Relaxed structures from a DFT study of the aqueous cleavage of the Ta-O bond of TaO(OH)2-OTaO(OH)2 (a cluster model of Ta2O5) by acid hydrolysis with H3O⁺; 6 further explicit waters, hydrolysis

They can include metastable forms and fragments. Learned potentials proposed many of the starting structures.

The reactants' complex (19 H, 14 O and 2 Ta atoms, charge +1, singlet), relaxed in B3LYP-D4 in a continuum of water:
35
pbc="F F F"
O -1.666 -1.6 -2.053
Ta -1.675 -1.155 -0.33
O -2.892 -2.56 0.307
O -2.915 0.396 -0.371
O -0.104 0.053 -0.227
Ta 0.826 1.693 -0.119
O 0.928 1.88 1.777
O 2.57 0.856 -0.372
O 1.247 3.544 -0.504
O 2.291 -1.583 0.954
O -1.266 2.474 -0.089
O -1.615 -0.639 1.979
O 0.521 1.672 -2.328
O -0.075 -2.591 0.252
O 0.151 -0.51 -3.698
O 0.864 -0.516 3.034
H -3.045 -2.782 1.236
H -3.491 0.5 -1.144
H 3.399 1.356 -0.31
H 0.937 4.199 -1.144
H 3.075 -2.152 0.956
H 0.911 1.084 2.366
H 2.527 -0.773 0.441
H -1.986 1.791 -0.224
H -1.497 3.27 -0.593
H -0.731 -0.631 2.431
H -2.228 -1.086 2.582
H 0.413 0.82 -2.866
H 0.987 2.319 -2.879
H 0.829 -2.24 0.5
H -0.304 -3.292 0.882
H 0.934 -1.082 -3.701
H -0.518 -0.982 -3.131
H 1.485 -1 2.439
H 1.114 -0.732 3.945

The products' complex (19 H, 14 O and 2 Ta atoms, charge +1, singlet), relaxed in B3LYP-D4 in a continuum of water:
35
pbc="F F F"
O -0.627 -2.006 1.361
Ta -0.061 -2.788 -0.142
O 0.542 -4.572 0.375
O -1.662 -3.483 -0.998
O 1.778 -2.078 -0.308
Ta 0.832 1.962 0.508
O 1.921 0.177 1.156
O 2.443 2.95 0.188
O 0.957 0.967 -1.228
O -0.913 0.648 0.806
O -0.415 3.25 -0.088
O -2.525 0.395 -1.325
O 0.736 2.248 2.412
O -0.353 -1.222 -1.635
O -2.068 2.966 -2.211
O 0.965 -0.95 3.343
H 1.359 -4.697 0.881
H -1.754 -3.627 -1.952
H 3.319 2.779 0.566
H 1.805 1.003 -1.696
H -0.773 -0.29 1.098
H 1.687 -0.2 2.055
H -1.569 0.594 0.057
H 1.933 -0.606 0.539
H -1.029 3.217 -0.868
H -2.472 1.286 -1.745
H -3.467 0.205 -1.199
H 0.753 1.641 3.167
H 2.262 -2.073 -1.148
H -1.267 -0.852 -1.683
H 0.23 -0.401 -1.507
H -2.821 3.577 -2.259
H -1.615 3.055 -3.065
H 1.519 -1.614 3.782
H 0.351 -1.461 2.762
